Relaxed point defects in In5As3P2 (Cmc21)

Each is one defect in a periodic cell, named by the atoms that it adds and removes. Nearby atoms may have rearranged, and its site needn't be the most stable one. Unless it was free, the lattice is the bulk crystal's, which may come from another functional.

P in place of one In atom (As18In29P13, charge +2), relaxed in r2SCAN:
60
Lattice="0 7.364 -6.9857 -10.6295 3.682 0 0 7.364 13.9714" pbc="T T T"
P -2.093 6.148 -4.429
P -8.556 9.832 -4.35
As -4.228 9.774 -4.318
In -0.044 4.954 -3.544
In -6.47 8.606 -3.537
In -2.123 8.454 -3.415
P -8.51 4.941 -0.861
As -6.493 8.608 -0.895
P -8.516 12.263 -0.88
As -4.046 5.02 -0.791
As -0.201 5.03 -0.781
P -2.125 8.279 -0.752
In -4.107 2.396 0.03
In -0.04 2.39 0.034
In -6.419 6.159 0.012
P -2.131 6.185 0.046
In -4.268 9.723 -0.018
In -10.612 13.42 -0.011
In -8.562 9.934 0.108
P -2.095 6.17 2.318
As -6.387 6.139 2.632
As -4.265 9.838 2.605
As -10.598 13.509 2.619
As -6.37 13.502 2.606
As -0.016 2.416 2.678
P -8.515 9.857 2.652
In -4.186 4.927 3.378
In -10.607 8.62 3.395
In -10.619 16.016 3.45
In -8.484 4.839 3.547
In -6.426 8.625 3.497
In -2.119 8.593 3.455
In -4.174 12.333 3.462
In -8.474 12.246 3.57
As -4.189 4.853 6.039
As -0.055 4.879 6.058
P -2.106 8.539 6.052
As -6.375 8.573 6.124
P -8.51 12.251 6.135
As -4.258 12.28 6.095
As -10.609 15.947 6.093
As -6.361 16.038 6.122
In -6.394 6.073 6.946
In -4.179 9.789 6.945
In -0.006 9.762 6.931
In -2.135 6.177 7.035
In -8.518 9.835 7.015
In -6.425 13.507 6.978
In -2.119 13.516 6.964
In -8.528 17.257 7.04
P -2.092 6.165 9.593
P -8.527 9.841 9.593
As -4.233 9.818 9.61
As -10.623 13.5 9.609
As -6.366 13.481 9.638
In -6.437 8.629 10.447
In -4.131 12.312 10.43
In -2.113 8.547 10.503
In -8.502 12.218 10.524
P -2.076 8.551 13.074

P in place of one In atom (As18In29P13, charge +1, atomic moments summing to 0.5 μB), loosely relaxed in r2SCAN:
60
Lattice="0 7.364 -6.9857 -10.6295 3.682 0 0 7.364 13.9714" pbc="T T T"
P -2.093 6.146 -4.399
P -8.547 9.839 -4.358
As -4.231 9.791 -4.335
In -0.018 4.948 -3.527
In -6.46 8.618 -3.53
In -2.121 8.484 -3.418
P -8.524 4.917 -0.863
As -6.444 8.601 -0.887
P -8.52 12.254 -0.878
As -4.127 4.993 -0.822
As -0.113 4.988 -0.818
P -2.109 8.351 -0.786
In -4.141 2.421 0.006
In -0.027 2.412 0.009
In -6.431 6.13 -0.012
P -2.123 6.193 0.045
In -4.218 9.727 -0.027
In -10.626 13.419 -0.02
In -8.537 9.899 0.079
P -2.097 6.181 2.411
As -6.385 6.133 2.621
P -8.522 9.848 2.636
As -4.255 9.827 2.605
As -10.612 13.503 2.619
As -6.372 13.498 2.605
As -0.014 2.434 2.66
In -4.171 4.943 3.399
In -0.002 4.956 3.413
In -8.492 4.852 3.544
In -6.432 8.621 3.477
In -2.121 8.568 3.489
In -4.175 12.319 3.461
In -10.62 16.008 3.452
In -8.482 12.236 3.551
As -4.205 4.865 6.055
As -0.039 4.884 6.075
As -6.377 8.579 6.113
P -2.105 8.551 6.078
P -8.518 12.246 6.121
As -4.251 12.279 6.099
As -10.62 15.953 6.1
As -6.37 16.004 6.118
In -6.406 6.078 6.942
In -0.004 9.766 6.938
In -2.134 6.176 7.032
In -8.515 9.837 7.017
In -4.184 9.789 6.952
In -6.434 13.487 6.969
In -2.123 13.53 6.998
In -8.518 17.244 7.036
P -2.093 6.164 9.597
P -8.526 9.841 9.596
As -4.237 9.816 9.609
As -10.626 13.495 9.606
As -6.374 13.49 9.623
In -6.437 8.625 10.45
In -4.153 12.311 10.449
In -2.116 8.546 10.517
In -8.501 12.222 10.527
P -2.088 8.562 13.089

In in place of one P atom (As18In31P11, charge -2), loosely relaxed in r2SCAN:
60
Lattice="0 7.364 -6.9857 -10.6295 3.682 0 0 7.364 13.9714" pbc="T T T"
P -2.099 6.173 -4.384
P -8.494 9.799 -4.386
As -4.337 9.773 -4.395
In -10.604 8.641 -3.571
In -6.443 8.536 -3.514
In -2.147 8.614 -3.546
In -8.532 12.167 -3.435
As -4.27 4.917 -0.972
As -10.62 8.602 -0.957
P -2.112 8.638 -0.998
P -8.527 4.897 -0.864
As -6.374 8.575 -0.865
P -8.553 12.224 -0.853
In -2.136 6.243 -0.092
In -4.197 2.461 -0.039
In -10.626 6.13 -0.043
In -6.428 6.087 0.01
In -4.171 9.768 0.018
In -0.028 9.755 -0.005
In -8.513 9.828 0.065
As -10.585 6.086 2.596
As -6.451 6.1 2.65
In -2.084 6.128 2.575
P -8.411 9.814 2.633
As -10.608 13.547 2.641
As -6.418 13.539 2.648
As -4.18 9.872 2.656
In -6.338 8.607 3.448
In -4.199 12.352 3.436
In -10.597 16.021 3.442
In -4.249 4.891 3.523
In -10.512 8.594 3.488
In -8.518 12.203 3.518
In -2.079 8.581 3.628
As -6.385 8.585 6.109
P -8.545 12.239 6.098
As -4.247 12.282 6.093
As -10.628 15.968 6.107
As -6.386 15.965 6.1
As -4.306 4.89 6.183
As -10.589 8.57 6.16
P -2.094 8.611 6.199
In -6.461 13.463 6.911
In -6.479 6.096 6.997
In -2.131 6.171 6.994
In -4.201 9.785 6.966
In -10.62 13.467 6.98
In -2.131 13.557 7.026
In -8.502 17.236 7.025
In -8.497 9.859 7.052
As -6.4 13.454 9.55
P -2.085 6.171 9.594
As -4.243 9.799 9.597
P -8.515 9.889 9.62
As -10.616 13.501 9.616
In -4.194 12.291 10.392
In -2.112 8.544 10.518
In -6.453 8.655 10.461
In -8.492 12.246 10.552
P -2.104 8.585 13.094

In in place of one P atom (As18In31P11, charge -1, atomic moments summing to 0.6 μB), loosely relaxed in r2SCAN:
60
Lattice="0 7.364 -6.9857 -10.6295 3.682 0 0 7.364 13.9714" pbc="T T T"
P -2.096 6.184 -4.388
P -8.508 9.829 -4.392
As -4.297 9.845 -4.393
In -10.603 8.641 -3.577
In -6.432 8.593 -3.536
In -2.144 8.612 -3.525
In -8.569 12.193 -3.436
As -4.299 4.888 -0.995
As -10.596 8.586 -0.962
P -2.104 8.572 -0.968
P -8.533 4.889 -0.874
As -6.373 8.581 -0.888
P -8.541 12.234 -0.861
In -2.152 6.14 -0.134
In -4.2 2.44 -0.047
In -10.626 6.118 -0.043
In -6.438 6.09 -0.029
In -4.163 9.745 -0.017
In -0.029 9.733 -0.014
In -8.502 9.841 0.047
As -6.514 6.145 2.613
In -2.08 6.125 2.56
As -10.616 6.151 2.605
As -4.156 9.843 2.629
As 0 9.806 2.64
P -8.372 9.85 2.614
As -6.39 13.53 2.641
In -4.358 4.979 3.523
In -6.326 8.629 3.454
In -10.443 8.664 3.498
In -8.495 12.223 3.527
In -4.186 12.327 3.455
In -10.61 15.988 3.453
In -2.101 8.591 3.734
As -6.382 8.582 6.105
P -8.542 12.225 6.103
As -4.249 12.275 6.104
As -10.627 15.958 6.11
As -6.392 15.952 6.106
As -4.285 4.885 6.173
As -10.596 8.557 6.162
P -2.096 8.603 6.261
In -6.464 13.456 6.919
In -6.465 6.097 6.99
In -2.122 6.155 7.024
In -4.22 9.79 6.986
In -10.599 13.468 6.992
In -2.128 13.552 7.02
In -8.503 17.234 7.018
In -8.498 9.846 7.055
P -2.084 6.159 9.611
As -4.243 9.805 9.608
P -8.521 9.859 9.62
As -10.616 13.498 9.622
As -6.403 13.485 9.555
In -4.197 12.307 10.368
In -2.111 8.543 10.522
In -6.444 8.648 10.466
In -8.489 12.236 10.542
P -2.103 8.579 13.095

In in place of one As atom (As17In31P12, charge -2), loosely relaxed in r2SCAN:
60
Lattice="0 7.364 -6.9857 -10.6295 3.682 0 0 7.364 13.9714" pbc="T T T"
P -2.169 6.13 -4.378
P -8.503 9.809 -4.384
As -4.287 9.788 -4.341
In -0.017 5.016 -3.583
In -6.464 8.595 -3.52
In -2.126 8.527 -3.407
As -0.014 4.941 -0.953
P -8.52 4.888 -0.946
As -4.24 4.902 -0.862
As -6.406 8.577 -0.864
P -2.148 8.549 -0.813
P -8.502 12.223 -0.829
In -0.011 2.422 -0.085
In -0.007 9.77 -0.075
In -4.172 2.411 0.005
In -6.457 6.077 -0.005
In -4.214 9.779 -0.001
In -2.11 6.172 0.086
In -8.533 9.845 0.073
In -10.623 6.133 2.596
As -6.311 6.094 2.638
P -8.496 9.906 2.639
As -4.277 9.853 2.64
As -10.62 13.511 2.607
As -6.371 13.543 2.628
P -2.06 6.231 2.652
In -4.102 4.931 3.437
In -6.459 8.594 3.441
In -2.138 8.597 3.53
In -10.591 8.659 3.464
In -8.479 12.263 3.536
In -4.19 12.334 3.47
In -10.623 15.998 3.457
In -8.475 4.844 3.56
As -4.245 4.906 6.1
As -10.626 8.624 6.137
As -6.402 8.584 6.095
P -2.105 8.573 6.112
P -8.536 12.257 6.116
As -4.249 12.283 6.101
As -0.01 12.294 6.113
As -6.386 15.972 6.117
In -4.207 9.783 6.923
In -6.441 6.092 6.971
In -2.127 6.171 7.029
In -0.01 9.788 6.965
In -8.511 9.861 7.044
In -6.447 13.475 6.953
In -2.144 13.58 7.033
In -8.506 17.263 7.029
P -2.098 6.15 9.592
P -8.526 9.847 9.608
As -4.261 9.79 9.562
As -0.004 9.831 9.607
As -6.352 13.474 9.589
In -2.14 8.533 10.483
In -6.44 8.646 10.47
In -8.477 12.234 10.488
In -4.179 12.245 10.463
P -2.126 8.565 13.021

In in place of one As atom (As17In31P12, charge -1, atomic moments summing to 0.5 μB), loosely relaxed in r2SCAN:
60
Lattice="0 7.364 -6.9857 -10.6295 3.682 0 0 7.364 13.9714" pbc="T T T"
P -2.117 6.101 -4.4
P -8.459 9.772 -4.386
As -4.186 9.803 -4.355
In -10.603 8.644 -3.579
In -6.388 8.585 -3.513
In -2.126 8.42 -3.358
In -8.529 12.106 -3.344
P -8.531 4.898 -0.938
As -4.238 4.916 -0.858
As -0.005 4.934 -0.949
As -6.39 8.588 -0.863
P -2.112 8.567 -0.806
P -8.502 12.222 -0.787
In -0.056 2.402 -0.128
In -4.168 2.414 -0.02
In -6.464 6.086 -0.017
In -4.205 9.798 -0.015
In -10.615 13.485 -0.041
In -2.098 6.172 0.08
In -8.529 9.833 0.091
As -6.423 6.09 2.633
In -10.609 6.169 2.565
P -2.112 6.246 2.642
As -4.288 9.844 2.623
As -10.624 13.52 2.622
As -6.377 13.542 2.631
P -8.524 9.895 2.651
In -4.169 4.959 3.443
In -6.472 8.598 3.449
In -0.012 5.013 3.49
In -2.145 8.612 3.533
In -8.484 12.263 3.539
In -4.198 12.328 3.46
In -10.621 16.012 3.456
As -4.247 4.921 6.098
As -10.624 8.642 6.149
As -6.403 8.592 6.095
P -2.108 8.585 6.109
P -8.529 12.268 6.115
As -4.255 12.284 6.093
As 0 12.298 6.11
As -6.384 15.98 6.119
In -4.209 9.79 6.919
In -6.431 6.11 6.979
In -2.13 6.188 7.026
In -0.006 9.792 6.95
In -8.503 9.88 7.046
In -6.443 13.483 6.952
In -2.141 13.567 7.002
In -8.502 17.269 7.021
P -2.105 6.144 9.585
P -8.521 9.85 9.607
As -4.261 9.805 9.557
As -10.628 13.486 9.592
As -6.34 13.474 9.591
In -2.15 8.528 10.456
In -6.437 8.65 10.47
In -8.476 12.232 10.493
In -4.171 12.254 10.469
P -2.145 8.549 12.994

As in place of one In atom (As37In59P24, charge +2), relaxed in r2SCAN:
120
Lattice="0 0 -13.9714 10.6295 11.0461 0 10.6295 -11.0461 0" pbc="T T T"
In 8.488 -4.854 -13.916
In 12.754 -4.866 -13.927
In 2.127 -1.168 -13.92
In 19.129 -1.183 -13.915
In 8.502 2.503 -13.926
In 12.755 2.504 -13.917
As 14.872 -1.229 -11.35
As 4.245 2.443 -11.406
As 14.872 6.122 -11.353
As 10.64 -8.609 -11.328
P 8.525 -4.884 -11.345
P 12.74 -4.903 -11.34
P 2.102 -1.189 -11.333
As 6.388 -1.224 -11.344
As 10.638 -1.245 -11.342
P 19.153 -1.216 -11.343
As 17.021 2.444 -11.349
P 8.523 2.471 -11.338
P 12.725 2.473 -11.344
As 6.375 6.118 -11.341
As 10.637 6.137 -11.345
In 6.444 -6.107 -10.505
In 10.624 -6.093 -10.526
In 14.816 -6.142 -10.536
In 4.187 -2.43 -10.527
In 17.063 -2.422 -10.511
In 6.418 1.276 -10.541
In 10.633 1.259 -10.515
In 14.817 1.264 -10.501
In 10.628 8.639 -10.51
In 8.512 -2.499 -10.429
In 12.767 -2.506 -10.432
In 2.16 1.203 -10.44
In 19.132 1.17 -10.428
In 8.514 4.869 -10.443
In 12.755 4.859 -10.426
As 6.383 -6.135 -7.864
As 10.585 -6.111 -7.871
As 4.239 -2.473 -7.879
P 12.753 -2.515 -7.857
As 16.988 -2.489 -7.865
P 8.51 -2.434 -7.856
As 10.593 1.209 -7.86
As 14.87 1.23 -7.857
P 19.193 1.186 -7.853
P 8.567 4.912 -7.868
P 12.724 4.884 -7.857
As 10.652 8.655 -7.856
As 14.866 -6.251 -7.807
P 2.242 1.301 -7.784
As 6.289 1.303 -7.812
In 10.62 -8.58 -6.974
In 6.393 -1.294 -6.974
In 10.642 -1.297 -7.003
In 14.814 -1.259 -6.998
As 4.195 2.428 -7.008
In 17.089 2.42 -7.007
In 6.498 6.078 -6.971
In 10.665 6.135 -7.005
In 14.813 6.076 -6.999
In 12.684 -4.889 -6.9
In 8.463 -4.832 -6.925
In 2.178 -1.194 -6.899
In 19.12 -1.205 -6.925
In 12.736 2.5 -6.932
In 8.528 2.559 -6.897
As 4.244 2.445 -4.491
P 8.527 -4.889 -4.36
P 12.704 -4.882 -4.351
As 6.381 -1.263 -4.353
P 2.104 -1.23 -4.35
As 10.631 -1.236 -4.359
As 14.873 -1.233 -4.363
P 19.158 -1.212 -4.359
As 17.015 2.448 -4.37
P 12.73 2.476 -4.367
As 6.409 6.137 -4.352
As 10.631 6.131 -4.36
As 14.872 6.126 -4.363
As 10.605 -8.585 -4.345
P 8.555 2.49 -4.35
In 14.816 -6.046 -3.562
In 6.499 1.227 -3.565
In 6.443 -6.108 -3.514
In 10.613 -6.086 -3.487
In 4.184 -2.443 -3.483
In 17.069 -2.404 -3.503
In 2.072 1.155 -3.481
In 10.652 1.262 -3.508
In 14.816 1.264 -3.516
In 10.618 8.627 -3.505
In 8.523 -2.51 -3.429
In 12.759 -2.486 -3.431
In 19.112 1.17 -3.43
In 8.523 4.871 -3.411
In 12.755 4.858 -3.439
As 6.385 -6.131 -0.877
As 14.869 -6.138 -0.917
P 8.531 -2.465 -0.863
P 12.734 -2.477 -0.865
As 17.008 -2.449 -0.866
P 2.103 1.215 -0.911
As 6.377 1.246 -0.92
As 10.628 1.232 -0.861
As 14.872 1.239 -0.877
P 19.161 1.204 -0.863
P 12.727 4.888 -0.873
As 10.631 8.609 -0.859
As 10.618 -6.127 -0.843
As 4.243 -2.45 -0.846
P 8.535 4.897 -0.846
In 4.181 2.422 -0.075
In 10.632 -8.638 -0.026
In 10.635 -1.272 -0.023
In 14.813 -1.251 -0.021
In 6.442 -1.25 -0.033
In 17.072 2.422 -0.024
In 6.436 6.101 -0.03
In 10.642 6.103 -0.024
In 14.815 6.091 -0.023
